Relaxed structures from a DFT study of a Si dangling bond (backed by three O) near the interface of SiO2 on the polar faces of 4H-SiC

They can include metastable forms and reference structures, such as a clean host or a free molecule. Learned potentials proposed many of the starting structures, and made any amorphous part.

A reaction's end (C91H9O63Si120, charge +1), relaxed in r2SCAN:
283
Lattice="11.0972 0 0 -0.4268 11.089 0 -0.8096 0.6209 25.9901" pbc="T T T"
C 4.061 4.639 0.499
C 4.931 1.638 0.639
C 3.168 7.629 0.622
C 7.958 1.045 0.729
C 0.971 5.305 0.722
C 6.156 6.866 0.693
C 8.275 9.03 0.695
C 2.315 10.564 0.748
C 10.848 0.117 0.754
C 1.885 2.386 0.752
C 10.012 3.059 0.774
C 7.031 3.894 0.772
C 9.181 6.07 0.811
C 0.181 8.293 0.794
C 5.301 9.819 0.776
Si 3.624 2.901 1.23
Si 2.752 5.858 1.167
Si 6.595 2.179 1.344
Si 5.738 5.134 1.293
Si 7.852 7.325 1.349
Si 4.875 8.089 1.329
Si 1.893 8.823 1.338
Si 7.031 10.325 1.266
Si 1.458 0.666 1.373
Si 0.605 3.582 1.379
Si 8.735 4.322 1.388
Si -0.227 6.59 1.43
Si 9.982 9.504 1.372
Si 4.031 11.046 1.356
Si 9.63 1.369 1.489
C 2.75 5.847 3.12
C 6.593 2.155 3.23
C 3.619 2.902 3.156
C 5.728 5.116 3.191
C 7.874 7.323 3.229
C 4.877 8.076 3.212
C 1.904 8.809 3.225
C 7.033 10.316 3.185
C 4.033 11.04 3.235
C 1.467 0.672 3.253
C 9.601 1.393 3.323
C 0.617 3.613 3.256
C 8.735 4.36 3.258
C -0.223 6.576 3.282
C 9.999 9.525 3.252
Si 5.309 3.39 3.839
Si 2.34 4.13 3.817
Si 4.448 6.345 3.82
Si 1.496 7.076 3.847
Si 6.59 8.575 3.833
Si 6.17 0.433 3.856
Si 3.183 1.182 3.852
Si 0.209 1.899 3.916
Si 8.297 2.636 3.887
Si 10.444 4.848 3.888
Si 7.438 5.598 3.852
Si 9.581 7.809 3.884
Si 3.605 9.311 3.86
Si 0.618 10.03 3.876
Si 8.725 10.755 3.893
C 5.313 3.385 5.74
C 2.343 4.13 5.73
C 7.442 5.6 5.744
C 4.453 6.347 5.725
C 1.493 7.078 5.744
C 6.59 8.57 5.733
C 6.169 0.422 5.75
C 3.183 1.177 5.755
C 0.2 1.902 5.791
C 8.297 2.636 5.768
C 10.443 4.854 5.768
C 9.585 7.812 5.768
C 3.607 9.308 5.756
C 0.621 10.034 5.771
C 8.724 10.76 5.775
Si 1.481 0.673 6.401
Si 9.579 1.401 6.385
Si 6.586 2.142 6.375
Si 3.612 2.897 6.383
Si 0.64 3.633 6.379
Si 8.728 4.366 6.372
Si 5.729 5.115 6.359
Si 2.762 5.849 6.379
Si -0.216 6.583 6.37
Si 7.865 7.332 6.362
Si 4.884 8.072 6.368
Si 1.907 8.803 6.387
Si 10.01 9.537 6.397
Si 7.015 10.283 6.393
Si 4.036 11.031 6.387
C 5.727 5.118 8.245
C -0.212 6.588 8.249
C 7.863 7.339 8.24
C 1.479 0.677 8.293
C 9.578 1.399 8.26
C 6.582 2.134 8.261
C 3.614 2.892 8.286
C 0.645 3.635 8.261
C 8.732 4.364 8.252
C 2.759 5.848 8.281
C 4.887 8.07 8.266
C 1.907 8.804 8.28
C 10.011 9.542 8.284
C 7.015 10.287 8.287
C 4.034 11.027 8.286
Si 6.993 3.865 8.84
Si 9.163 6.121 8.83
Si 7.875 0.925 8.916
Si 4.883 1.658 8.937
Si 1.91 2.408 8.925
Si 10.041 3.114 8.854
Si 4.034 4.615 8.917
Si 1.053 5.353 8.912
Si 6.165 6.838 8.889
Si 3.188 7.573 8.916
Si 0.198 8.308 8.903
Si 8.297 9.053 8.905
Si 5.309 9.791 8.92
Si 2.331 10.53 8.916
Si -0.664 11.273 8.91
C 10.054 3.104 10.721
C 6.986 3.856 10.696
C 9.162 6.127 10.683
C 7.879 0.93 10.832
C 1.908 2.416 10.837
C 4.039 4.616 10.829
C 1.052 5.351 10.828
C 6.166 6.837 10.791
C 3.192 7.575 10.827
C 0.193 8.303 10.799
C 8.296 9.053 10.804
C 5.31 9.792 10.829
C 2.326 10.531 10.809
C -0.667 11.281 10.807
C 4.882 1.657 10.87
Si 8.734 4.362 11.111
Si 1.472 0.682 11.417
Si 5.772 5.1 11.394
Si -0.258 6.57 11.404
Si 7.882 7.308 11.395
Si 1.896 8.806 11.425
Si 10.013 9.55 11.405
Si 7.021 10.287 11.444
Si 9.588 1.433 11.457
Si 6.606 2.17 11.454
Si 3.603 2.906 11.498
Si 0.607 3.631 11.466
Si 2.765 5.851 11.459
Si 4.901 8.069 11.463
Si 4.021 11.005 11.479
C 8.741 4.346 12.839
C 1.475 0.684 13.28
C 5.815 5.087 13.284
C -0.286 6.542 13.312
C 7.9 7.28 13.298
C 1.878 8.802 13.306
C 10.015 9.566 13.281
C 7.02 10.288 13.34
C 9.585 1.462 13.443
C 6.62 2.182 13.398
C 0.573 3.637 13.438
C 2.785 5.865 13.374
C 4.918 8.065 13.412
C 4.018 10.987 13.406
C 3.587 2.923 13.466
Si 7.638 5.448 13.807
Si 8.357 2.885 13.892
Si 10.197 4.803 13.865
Si 4.554 6.312 13.92
Si 1.42 7.079 13.906
Si 9.595 7.823 13.862
Si 0.617 10.051 13.898
Si 8.729 10.789 13.939
Si 6.165 0.432 13.967
Si 3.163 1.152 13.969
Si 0.225 1.881 14.006
Si 5.345 3.415 13.961
Si 6.659 8.536 13.97
Si 3.556 9.226 14.034
Si 2.266 4.196 14.052
C 8.717 4.415 15.162
H 1.26 7.142 15.355
O 9.532 7.957 15.5
O 6.034 0.429 15.591
O 2.959 1.038 15.608
O 5.485 3.627 15.613
O 4.799 6.188 15.565
O 6.978 8.575 15.613
O 0.674 10.215 15.551
O 8.728 10.536 15.58
O 0.423 1.663 15.676
O 2.103 4.454 15.696
O 3.335 8.958 15.663
Si 8.477 9.022 16.132
Si 1.533 0.551 16.23
H 8.699 4.456 16.248
Si 5.202 4.937 16.5
Si 6.194 0.747 17.143
H 10.392 1.733 17.07
Si 2.43 5.152 17.12
O 2.436 6.762 17.109
Si 3.076 8.259 17.111
O 7.432 1.774 17.311
O 3.946 4.66 17.51
O 6.305 5.277 17.669
O 8.729 8.974 17.711
O 4.876 1.492 17.753
O 4.537 8.159 17.796
O 1.222 11.513 17.837
O 6.04 10.418 17.895
O 10.021 1.568 17.952
O 2.1 9.115 18.08
O 1.517 4.594 18.335
Si 8.589 2.123 18.372
O 8.651 3.768 18.516
O 8.863 6.478 18.698
Si 5.544 9.072 18.652
Si 8.36 8.022 18.944
Si 1.466 10.33 18.944
O 6.752 8.074 19.081
Si 4.515 2.188 19.166
Si 5.687 5.027 19.155
O 2.961 2.595 19.29
Si 8.745 5.065 19.43
O 5.433 3.489 19.491
O 0.045 10.008 19.636
Si 1.86 3.709 19.662
H 4.783 5.998 19.747
O 8.144 1.454 19.774
O 4.805 9.533 19.997
O 7.154 5.229 20.138
O 0.473 3.041 20.174
O 2.475 10.678 20.188
O 4.952 1.145 20.3
O 9.051 8.56 20.281
O 9.701 4.857 20.686
Si 4.025 10.749 20.698
Si 10.091 9.683 20.818
O 2.424 4.64 20.891
H 7.071 5.016 21.079
Si 8.647 1.145 21.278
Si -0.543 3.594 21.318
O 9.235 10.973 21.292
O 9.49 2.468 21.724
O 1.033 6.691 21.746
O -0.231 9.025 22.073
O 7.323 0.923 22.194
Si 1.641 5.251 22.189
O 4.501 10.657 22.239
O 0.387 4.224 22.495
Si 0.19 7.637 22.765
Si 5.606 11.518 23.079
O 9.955 6.794 23.194
O 2.526 5.51 23.509
O 5.214 1.584 23.816
O 1.145 7.911 24.041
O 8.826 4.464 24.078
O 4.111 3.708 24.211
O 9.761 2.04 24.306
O 5.079 5.998 24.289
O 3.932 8.185 24.261
O 6.674 8.252 24.265
O 2.376 10.118 24.322
O 8.702 10.387 24.32
O 6.156 10.656 24.31
O -0.004 11.248 24.32
O 2.621 1.587 24.355
Si 9.586 5.88 24.477
Si 3.68 5.181 24.614
Si 4.07 2.212 24.75
Si 5.318 7.521 24.82
Si 2.439 8.567 24.768
Si 7.317 9.674 24.837
Si 1.495 11.325 24.898
Si 9.63 11.633 24.884
Si 8.795 3.127 25.044
O 7.442 2.148 25.316
O -0.095 5.672 25.277
O 8.536 6.761 25.348
H 0.993 3.018 25.647
H 6.254 4.502 25.667
H -0.648 8.868 25.689
H 4.457 10.45 25.674

A reaction's end (C91H9O63Si120, charge +1), relaxed in r2SCAN:
283
Lattice="11.0972 0 0 -0.4268 11.089 0 -0.8096 0.6209 25.9901" pbc="T T T"
C 4.061 4.633 0.503
C 4.931 1.633 0.642
C 3.17 7.623 0.622
C 7.959 1.038 0.732
C 0.972 5.299 0.724
C 6.157 6.861 0.696
C 8.276 9.025 0.698
C 10.85 0.11 0.757
C 1.885 2.38 0.754
C 10.013 3.05 0.778
C 7.032 3.888 0.774
C 9.182 6.064 0.811
C 0.182 8.287 0.798
C 5.302 9.814 0.779
C 2.317 10.558 0.752
Si 3.624 2.896 1.231
Si 2.753 5.852 1.167
Si 6.596 2.173 1.344
Si 5.739 5.128 1.293
Si 7.853 7.319 1.35
Si 4.877 8.084 1.33
Si 1.894 8.816 1.339
Si 7.032 10.319 1.268
Si 1.459 0.659 1.374
Si 0.605 3.576 1.379
Si 8.737 4.315 1.387
Si -0.226 6.583 1.431
Si 9.983 9.497 1.374
Si 4.032 11.04 1.357
Si 9.632 1.362 1.49
C 2.75 5.842 3.122
C 6.594 2.15 3.232
C 3.62 2.897 3.159
C 5.728 5.11 3.193
C 7.875 7.317 3.232
C 4.878 8.07 3.214
C 1.905 8.804 3.228
C 7.034 10.31 3.188
C 4.034 11.035 3.237
C 1.468 0.667 3.255
C 9.601 1.387 3.326
C 0.618 3.608 3.258
C 8.735 4.354 3.26
C -0.222 6.57 3.285
C 10 9.52 3.255
Si 5.309 3.385 3.839
Si 2.34 4.124 3.817
Si 4.448 6.34 3.82
Si 1.496 7.071 3.847
Si 6.591 8.57 3.833
Si 6.17 0.428 3.857
Si 3.184 1.177 3.852
Si 0.21 1.894 3.916
Si 8.298 2.631 3.887
Si 10.445 4.842 3.888
Si 7.438 5.593 3.852
Si 9.582 7.803 3.885
Si 3.606 9.305 3.861
Si 0.619 10.025 3.876
Si 8.726 10.75 3.894
C 5.313 3.38 5.743
C 2.343 4.125 5.732
C 7.442 5.595 5.746
C 4.454 6.343 5.727
C 1.493 7.073 5.746
C 6.59 8.565 5.735
C 6.17 0.417 5.753
C 3.184 1.173 5.758
C 0.2 1.897 5.793
C 8.297 2.631 5.77
C 10.443 4.849 5.769
C 9.584 7.807 5.77
C 3.607 9.304 5.758
C 0.622 10.029 5.773
C 8.724 10.755 5.777
Si 1.481 0.669 6.401
Si 9.579 1.395 6.385
Si 6.586 2.138 6.376
Si 3.612 2.893 6.383
Si 0.64 3.628 6.379
Si 8.727 4.361 6.372
Si 5.729 5.111 6.359
Si 2.762 5.844 6.379
Si -0.216 6.578 6.37
Si 7.865 7.327 6.362
Si 4.884 8.067 6.368
Si 1.907 8.798 6.387
Si 10.011 9.532 6.396
Si 7.015 10.278 6.393
Si 4.036 11.026 6.387
C 5.727 5.114 8.248
C 7.862 7.334 8.242
C 1.479 0.673 8.295
C 9.577 1.394 8.262
C 6.582 2.13 8.264
C 3.614 2.888 8.288
C 0.644 3.63 8.262
C 8.731 4.36 8.254
C 2.759 5.844 8.283
C -0.213 6.584 8.25
C 4.887 8.066 8.269
C 1.907 8.799 8.282
C 10.012 9.538 8.285
C 7.015 10.283 8.289
C 4.034 11.023 8.289
Si 6.993 3.861 8.841
Si 9.162 6.117 8.83
Si 7.874 0.921 8.916
Si 4.883 1.654 8.938
Si 1.91 2.404 8.925
Si 10.039 3.11 8.853
Si 4.034 4.611 8.918
Si 1.053 5.349 8.91
Si 6.164 6.833 8.89
Si 3.188 7.569 8.916
Si 0.198 8.304 8.902
Si 8.297 9.049 8.904
Si 5.309 9.787 8.92
Si 2.331 10.526 8.916
Si -0.664 11.269 8.909
C 10.051 3.1 10.72
C 6.984 3.853 10.699
C 9.161 6.123 10.683
C 7.877 0.926 10.835
C 1.908 2.413 10.84
C 4.038 4.613 10.834
C 1.051 5.346 10.827
C 6.166 6.833 10.795
C 3.192 7.572 10.829
C 0.193 8.3 10.798
C 8.296 9.049 10.804
C 5.309 9.789 10.83
C 2.325 10.528 10.81
C -0.668 11.278 10.807
C 4.88 1.654 10.875
Si 8.733 4.359 11.111
Si 1.472 0.678 11.417
Si 5.771 5.096 11.396
Si -0.258 6.566 11.401
Si 7.883 7.304 11.393
Si 1.895 8.804 11.424
Si 10.014 9.547 11.402
Si 7.021 10.281 11.443
Si 9.588 1.43 11.456
Si 6.605 2.168 11.454
Si 3.602 2.904 11.502
Si 0.604 3.626 11.461
Si 2.762 5.847 11.455
Si 4.901 8.067 11.462
Si 4.019 11.001 11.48
C 8.738 4.343 12.84
C 1.476 0.682 13.28
C 5.813 5.086 13.295
C -0.285 6.538 13.309
C 7.901 7.276 13.298
C 1.876 8.801 13.306
C 10.015 9.564 13.279
C 7.021 10.28 13.339
C 9.584 1.458 13.443
C 6.62 2.181 13.403
C 0.566 3.631 13.427
C 2.78 5.862 13.372
C 4.919 8.064 13.415
C 4.017 10.984 13.408
C 3.586 2.924 13.483
Si 7.64 5.446 13.81
Si 8.359 2.882 13.894
Si 10.197 4.8 13.862
Si 4.544 6.314 13.907
Si 1.417 7.079 13.904
Si 9.599 7.82 13.857
Si 0.616 10.05 13.899
Si 8.729 10.785 13.937
Si 6.167 0.426 13.96
Si 3.161 1.148 13.975
Si 0.224 1.878 14.005
Si 5.349 3.413 13.969
Si 2.248 4.195 14.048
Si 6.664 8.53 13.973
Si 3.553 9.223 14.037
C 8.722 4.413 15.166
H 1.258 7.145 15.353
O 9.544 7.951 15.495
O 6.055 0.418 15.58
O 2.955 1.032 15.611
O 5.51 3.642 15.64
O 4.771 6.2 15.569
O 6.992 8.548 15.623
O 0.669 10.215 15.552
O 8.726 10.531 15.577
O 0.423 1.665 15.674
O 2.028 4.468 15.684
O 3.328 8.94 15.664
Si 8.496 9.019 16.134
Si 1.526 0.551 16.235
H 8.718 4.448 16.253
Si 5.083 4.925 16.486
Si 6.215 0.726 17.132
H 10.383 1.784 17.085
Si 2.359 5.135 17.123
O 2.412 6.747 17.121
Si 3.049 8.246 17.112
O 7.425 1.776 17.323
O 3.869 4.61 17.474
O 4.861 1.412 17.728
O 6.183 5.469 17.716
H 6.413 6.425 17.667
O 8.77 8.97 17.708
O 4.518 8.145 17.799
O 1.218 11.512 17.842
O 6.082 10.384 17.854
O 10.009 1.598 17.959
O 2.08 9.108 18.074
O 1.476 4.564 18.347
Si 8.577 2.159 18.39
O 8.619 3.794 18.525
Si 5.56 9.06 18.618
O 8.907 6.474 18.709
O 6.759 7.985 18.926
Si 8.399 8.004 18.935
Si 1.471 10.33 18.949
Si 4.55 2.176 19.118
O 3.014 2.623 19.286
O 5.534 3.457 19.275
Si 5.833 5.006 19.432
Si 8.7 5.071 19.511
Si 1.876 3.696 19.676
O 0.059 10.008 19.659
O 8.147 1.456 19.782
H 4.758 5.868 19.894
O 4.885 9.545 19.985
O 0.533 2.976 20.219
O 7.216 5.249 20.191
O 2.527 10.668 20.157
O 4.991 1.162 20.28
O 8.996 8.617 20.281
O 9.812 4.856 20.638
Si 4.074 10.759 20.676
Si 10.08 9.7 20.828
O 2.436 4.655 20.884
Si 8.657 1.17 21.288
Si -0.509 3.59 21.317
O 9.252 11 21.309
O 9.505 2.485 21.729
O 1.044 6.698 21.749
O -0.251 9.014 22.071
O 7.338 0.935 22.209
Si 1.653 5.257 22.189
O 4.528 10.666 22.221
O 0.415 4.218 22.504
Si 0.188 7.632 22.766
Si 5.62 11.524 23.084
O 9.96 6.785 23.197
O 2.539 5.525 23.508
O 5.21 1.576 23.823
O 1.142 7.919 24.042
O 8.835 4.455 24.09
O 4.098 3.701 24.213
O 9.763 2.029 24.309
O 5.084 5.989 24.305
O 3.935 8.178 24.263
O 6.676 8.248 24.271
O 2.386 10.115 24.326
O 8.706 10.376 24.324
O 6.159 10.653 24.312
O -0.002 11.234 24.325
O 2.617 1.582 24.36
Si 9.586 5.873 24.475
Si 3.683 5.178 24.615
Si 4.067 2.208 24.752
Si 5.322 7.513 24.821
Si 2.443 8.562 24.767
Si 7.318 9.668 24.839
Si 1.497 11.317 24.901
Si 9.632 11.624 24.886
Si 8.797 3.119 25.044
O 7.444 2.139 25.32
O -0.093 5.669 25.28
O 8.541 6.759 25.35
H 0.994 3.012 25.649
H 6.256 4.498 25.669
H -0.648 8.862 25.692
H 4.459 10.445 25.676

A reaction's end (C91H9O63Si120, charge +1), relaxed in r2SCAN:
283
Lattice="11.0972 0 0 -0.4268 11.089 0 -0.8096 0.6209 25.9901" pbc="T T T"
C 4.069 4.635 0.505
C 4.938 1.633 0.639
C 3.175 7.624 0.626
C 7.963 1.04 0.732
C 0.977 5.3 0.724
C 6.163 6.863 0.699
C 8.28 9.028 0.697
C 2.322 10.558 0.75
C 10.855 0.112 0.756
C 1.891 2.381 0.752
C 10.017 3.051 0.776
C 7.037 3.889 0.775
C 9.186 6.066 0.811
C 0.186 8.288 0.797
C 5.308 9.815 0.775
Si 3.63 2.897 1.23
Si 2.758 5.852 1.169
Si 6.6 2.175 1.345
Si 5.744 5.13 1.297
Si 4.882 8.085 1.332
Si 1.898 8.817 1.339
Si 7.036 10.321 1.269
Si 1.464 0.661 1.374
Si 0.61 3.577 1.379
Si 8.74 4.317 1.388
Si -0.222 6.585 1.431
Si 7.858 7.322 1.351
Si 9.987 9.499 1.374
Si 4.037 11.041 1.356
Si 9.636 1.364 1.49
C 2.752 5.842 3.122
C 6.595 2.15 3.232
C 3.621 2.897 3.158
C 5.73 5.112 3.194
C 7.877 7.319 3.231
C 4.879 8.072 3.214
C 1.906 8.805 3.227
C 7.035 10.311 3.188
C 4.035 11.035 3.235
C 1.469 0.668 3.254
C 9.603 1.388 3.325
C 0.62 3.608 3.257
C 8.737 4.355 3.259
C -0.221 6.571 3.284
C 10.001 9.521 3.254
Si 5.31 3.386 3.839
Si 2.341 4.125 3.817
Si 4.449 6.341 3.821
Si 1.497 7.072 3.848
Si 6.592 8.571 3.834
Si 6.171 0.428 3.857
Si 3.185 1.178 3.852
Si 0.211 1.895 3.916
Si 8.299 2.632 3.887
Si 10.446 4.843 3.888
Si 7.439 5.594 3.853
Si 9.582 7.804 3.886
Si 3.607 9.306 3.861
Si 0.619 10.026 3.876
Si 8.726 10.751 3.894
C 5.311 3.381 5.742
C 2.341 4.125 5.731
C 7.44 5.596 5.745
C 4.451 6.343 5.727
C 1.491 7.074 5.745
C 6.588 8.565 5.735
C 6.167 0.417 5.751
C 3.182 1.173 5.756
C 0.199 1.897 5.791
C 8.295 2.632 5.768
C 10.441 4.85 5.768
C 9.583 7.808 5.769
C 3.605 9.304 5.757
C 0.619 10.03 5.772
C 8.722 10.755 5.777
Si 1.479 0.669 6.4
Si 9.577 1.396 6.385
Si 6.583 2.138 6.375
Si 3.61 2.893 6.383
Si 0.637 3.629 6.379
Si 8.725 4.362 6.372
Si 5.727 5.111 6.359
Si 2.76 5.844 6.38
Si -0.219 6.579 6.371
Si 7.862 7.328 6.362
Si 4.882 8.067 6.369
Si 1.905 8.799 6.388
Si 10.008 9.532 6.397
Si 7.013 10.278 6.393
Si 4.034 11.027 6.387
C 5.722 5.114 8.246
C 7.857 7.334 8.241
C 1.474 0.672 8.293
C 9.572 1.395 8.26
C 6.576 2.13 8.261
C 3.608 2.888 8.286
C 0.639 3.631 8.261
C 8.726 4.36 8.252
C 2.754 5.844 8.282
C -0.218 6.584 8.25
C 4.881 8.066 8.268
C 1.902 8.8 8.282
C 10.006 9.538 8.284
C 7.009 10.282 8.288
C 4.029 11.023 8.287
Si 6.987 3.861 8.84
Si 9.157 6.117 8.831
Si 7.869 0.921 8.914
Si 4.877 1.654 8.937
Si 1.903 2.403 8.924
Si 10.034 3.111 8.853
Si 4.028 4.612 8.917
Si 1.047 5.349 8.912
Si 6.159 6.834 8.89
Si 3.183 7.569 8.918
Si 0.192 8.304 8.904
Si 8.291 9.048 8.904
Si 5.303 9.787 8.921
Si 2.325 10.526 8.917
Si -0.669 11.269 8.909
C 10.042 3.101 10.719
C 6.976 3.853 10.695
C 9.153 6.123 10.684
C 7.869 0.926 10.829
C 1.896 2.412 10.835
C 4.029 4.612 10.83
C 1.042 5.347 10.827
C 6.157 6.833 10.794
C 3.184 7.571 10.829
C 0.185 8.299 10.799
C 8.288 9.047 10.803
C 5.301 9.788 10.83
C 2.317 10.528 10.811
C -0.677 11.277 10.806
C 4.871 1.653 10.871
Si 8.723 4.359 11.112
Si 1.461 0.678 11.416
Si 6.596 2.167 11.449
Si 5.761 5.096 11.396
Si -0.267 6.566 11.404
Si 7.873 7.303 11.396
Si 1.887 8.803 11.426
Si 10.004 9.546 11.403
Si 7.013 10.282 11.44
Si 9.578 1.43 11.451
Si 3.589 2.903 11.497
Si 0.596 3.626 11.461
Si 2.754 5.846 11.459
Si 4.892 8.065 11.466
Si 4.011 11.002 11.481
C 8.726 4.345 12.84
C 1.461 0.681 13.282
C 5.801 5.083 13.287
C -0.297 6.538 13.313
C 7.889 7.275 13.303
C 1.866 8.8 13.307
C 10.004 9.562 13.28
C 7.012 10.282 13.333
C 9.571 1.459 13.435
C 6.606 2.18 13.392
C 0.556 3.632 13.43
C 2.77 5.861 13.372
C 4.908 8.061 13.418
C 4.006 10.985 13.413
C 3.565 2.92 13.461
Si 7.622 5.444 13.811
Si 8.343 2.88 13.885
Si 10.186 4.798 13.862
Si 4.536 6.307 13.922
Si 1.409 7.076 13.907
Si 9.585 7.819 13.862
Si 0.605 10.047 13.899
Si 8.718 10.788 13.931
Si 6.16 0.428 13.952
Si 3.147 1.151 13.971
Si 0.208 1.879 13.999
Si 5.322 3.409 13.955
Si 6.651 8.533 13.974
Si 3.543 9.219 14.041
Si 2.242 4.196 14.054
C 8.711 4.406 15.162
H 1.251 7.143 15.356
O 9.528 7.96 15.501
O 6.076 0.422 15.578
O 2.933 1.043 15.61
O 5.428 3.606 15.604
O 4.758 6.18 15.566
O 6.98 8.584 15.617
O 0.656 10.216 15.553
O 8.723 10.55 15.576
O 0.388 1.661 15.678
O 2.031 4.465 15.692
O 3.316 8.944 15.667
Si 8.481 9.034 16.13
Si 1.508 0.553 16.231
H 8.704 4.455 16.249
Si 5.126 4.914 16.497
H 10.42 2.051 16.997
Si 6.2 0.711 17.131
Si 2.392 5.136 17.128
O 2.394 6.753 17.129
Si 3.056 8.241 17.117
O 7.44 1.757 17.343
O 3.891 4.632 17.49
O 6.342 5.221 17.54
O 4.874 1.454 17.711
O 8.769 9.024 17.706
O 1.612 0.434 17.842
O 4.522 8.145 17.792
O 10.067 2.185 17.899
O 6.048 10.395 17.884
O 2.09 9.125 18.076
Si 8.569 2.19 18.386
O 1.495 4.555 18.353
Si 5.548 9.039 18.638
O 8.221 3.87 18.716
O 9.032 6.581 18.786
Si 6.59 4.501 18.944
Si 1.474 10.34 18.946
O 6.785 8.072 19.021
Si 8.391 8.095 18.956
Si 4.56 2.158 19.13
O 3.038 2.615 19.304
O 5.564 3.413 19.391
Si 1.908 3.699 19.678
Si 8.752 5.278 19.669
O 0.059 10.034 19.664
O 8.289 1.414 19.757
O 4.832 9.514 19.991
O 0.579 2.951 20.248
O 7.191 5.405 20.153
O 2.507 10.693 20.168
O 5.014 1.118 20.258
O 8.999 8.691 20.309
O 9.897 4.837 20.639
H 4.261 6.444 20.57
Si 4.059 10.738 20.681
H 4.9 6.721 20.83
O 2.45 4.654 20.892
Si -0.98 9.723 20.861
Si 8.701 1.166 21.314
Si -0.444 3.557 21.353
O 9.325 11.033 21.385
O 9.502 2.517 21.737
O 1.049 6.684 21.755
O -0.211 9.01 22.083
O 7.344 0.94 22.172
Si 1.686 5.258 22.2
O 4.527 10.669 22.225
O 0.455 4.207 22.535
Si 0.205 7.622 22.777
Si 5.627 11.53 23.07
O 9.965 6.779 23.19
O 2.561 5.542 23.517
O 5.228 1.589 23.81
O 8.844 4.454 24.084
O 1.151 7.901 24.057
O 4.099 3.702 24.213
O 9.761 2.026 24.303
O 5.103 5.987 24.315
O 3.942 8.175 24.266
O 6.68 8.255 24.272
O 2.383 10.105 24.322
O 8.719 10.372 24.325
O 6.182 10.665 24.294
O 0.006 11.245 24.321
O 2.635 1.573 24.352
Si 9.589 5.873 24.478
Si 3.701 5.181 24.622
Si 4.08 2.207 24.748
Si 5.331 7.514 24.825
Si 2.451 8.556 24.773
Si 7.326 9.672 24.838
Si 1.505 11.315 24.9
Si 9.64 11.624 24.887
Si 8.801 3.119 25.045
O 7.446 2.142 25.32
O -0.09 5.671 25.28
O 8.541 6.758 25.347
H 0.999 3.013 25.647
H 6.26 4.499 25.671
H -0.644 8.864 25.691
H 4.464 10.444 25.673
